Relaxed structures: AgIn with Pt on 4 of 10 Ag sites and Ga on 4 of 10 In sites

The cell and atoms relaxed within their starting symmetry. The learned potential PET-MAD chose the sites of any additives.

The crystal (Ag3Ga2In3Pt2), relaxed in r2SCAN:
{"group": "C2/m", "cell": {"a": 14.34, "b": 4.348, "c": 6.897, "beta": 117.32}, "sites": [["Ag", "2b", 0, 0.5, 0], ["Ag", "4i", 0.0837, 0, 0.2911], ["Ga", "4i", 0.2065, 0.5, 0.3243], ["In", "2d", 0, 0.5, 0.5], ["In", "4i", 0.1372, 0, 0.8684], ["Pt", "4i", 0.2101, 0.5, 0.705]]}
